Relaxed structures from a DFT study of the reaction H2O(g) → OH* + H* (dissociative adsorption; OH goes to the Al adatom and H to the N rest atom) at an adatom and the nearest rest atom (bare Al and bare N) on clean AlN(000-1)-2×2 with Al adatoms

They can include metastable forms and reference structures, such as a clean host or a free molecule. Learned potentials proposed many of the starting structures, and made any amorphous part.

A slab (Al51H20N51O), relaxed in r2SCAN+rVV10 with the first 45 atoms held:
123
Lattice="10.7519 0 0 -5.3759 9.3114 0 0 0 27.5" pbc="T T F"
H 0.842 0.057 6
H 2.317 0.795 6
H 7.594 2.252 6
H 6.218 3.161 6
H 7.692 3.899 6
H 2.218 5.356 6
H 0.842 6.265 6
H 2.317 7.003 6
H -3.158 8.459 6
N 1.792 0 6.337
N 7.168 3.104 6.337
N 1.792 6.208 6.337
H 7.168 0 6.707
H -0.896 1.552 6.707
H 4.48 1.552 6.707
H 1.792 3.104 6.707
H -0.896 4.656 6.707
H 4.48 4.656 6.707
H -3.584 6.208 6.707
H -0.896 7.76 6.707
H 4.48 7.76 6.707
Al 1.792 0 8.287
Al 7.168 0 8.287
Al -0.896 1.552 8.287
Al 4.48 1.552 8.287
Al 1.792 3.104 8.287
Al 7.168 3.104 8.287
Al -0.896 4.656 8.287
Al 4.48 4.656 8.287
Al -3.584 6.208 8.287
Al 1.792 6.208 8.287
Al -0.896 7.76 8.287
Al 4.48 7.76 8.287
N 3.584 0 8.875
N 8.96 0 8.875
N 0.896 1.552 8.875
N 6.272 1.552 8.875
N -1.792 3.104 8.875
N 3.584 3.104 8.875
N 0.896 4.656 8.875
N 6.272 4.656 8.875
N -1.792 6.208 8.875
N 3.584 6.208 8.875
N -4.48 7.76 8.875
N 0.896 7.76 8.875
Al 8.959 0.001 10.757
Al 0.897 1.55 10.751
Al 6.275 1.552 10.764
Al 3.583 3.105 10.756
Al 8.957 3.102 10.766
Al 0.898 4.658 10.766
Al 6.273 4.654 10.751
Al -1.792 6.209 10.757
Al 3.581 6.207 10.766
Al -4.478 7.761 10.766
Al 0.897 7.758 10.752
Al -1.794 9.309 10.764
N 1.788 0.01 11.385
N 4.481 1.549 11.351
N -0.884 1.552 11.38
N 1.784 3.093 11.379
N 7.161 3.112 11.385
N -0.896 4.654 11.355
N 4.493 4.657 11.379
N 1.786 6.219 11.385
N 7.161 6.197 11.38
N -0.883 7.761 11.385
N 4.481 7.759 11.355
N 1.784 9.301 11.385
Al 4.48 1.552 13.218
Al -0.893 4.656 13.227
Al 4.478 7.757 13.227
Al 1.785 0.014 13.271
Al -0.881 1.55 13.266
Al 1.782 3.091 13.265
Al 7.159 3.117 13.271
Al 4.496 4.658 13.265
Al 1.785 6.22 13.272
Al 7.162 6.194 13.265
Al -0.877 7.761 13.273
Al 1.781 9.296 13.274
N 3.585 0.001 13.827
N 8.956 0.003 13.817
N 6.271 1.552 13.827
N 3.584 3.105 13.805
N 8.957 3.099 13.817
N 0.901 4.656 13.817
N -1.793 6.213 13.816
N 3.581 6.203 13.818
N -4.474 7.76 13.817
N 0.894 1.549 14.014
N 6.275 4.656 14.014
N 0.897 7.758 14.03
Al 3.642 0.106 15.683
Al 6.151 1.554 15.683
Al 3.63 3.026 15.657
Al -1.733 3.203 15.671
Al 0.802 4.65 15.678
Al -1.731 6.109 15.671
Al 3.636 6.286 15.68
Al 6.156 7.759 15.672
Al 3.639 9.209 15.671
Al 0.899 1.564 15.993
Al 6.26 4.66 15.991
Al 0.905 7.743 16.02
N -0.888 4.655 16.245
N 4.476 7.753 16.246
N 4.468 1.572 16.28
N 7.225 0.107 16.433
N 9.733 1.551 16.425
N 7.227 2.999 16.434
N 1.853 3.205 16.422
N 4.363 4.655 16.421
N -3.522 6.313 16.424
N -1.017 7.763 16.432
N -3.523 9.208 16.433
N 1.86 6.088 16.453
Al 8.068 1.551 17.235
Al -2.689 7.755 17.235
Al 2.692 4.642 17.295
H 2.892 2.938 18.847
H 4.169 3.797 18.831
O 3.207 3.852 18.979
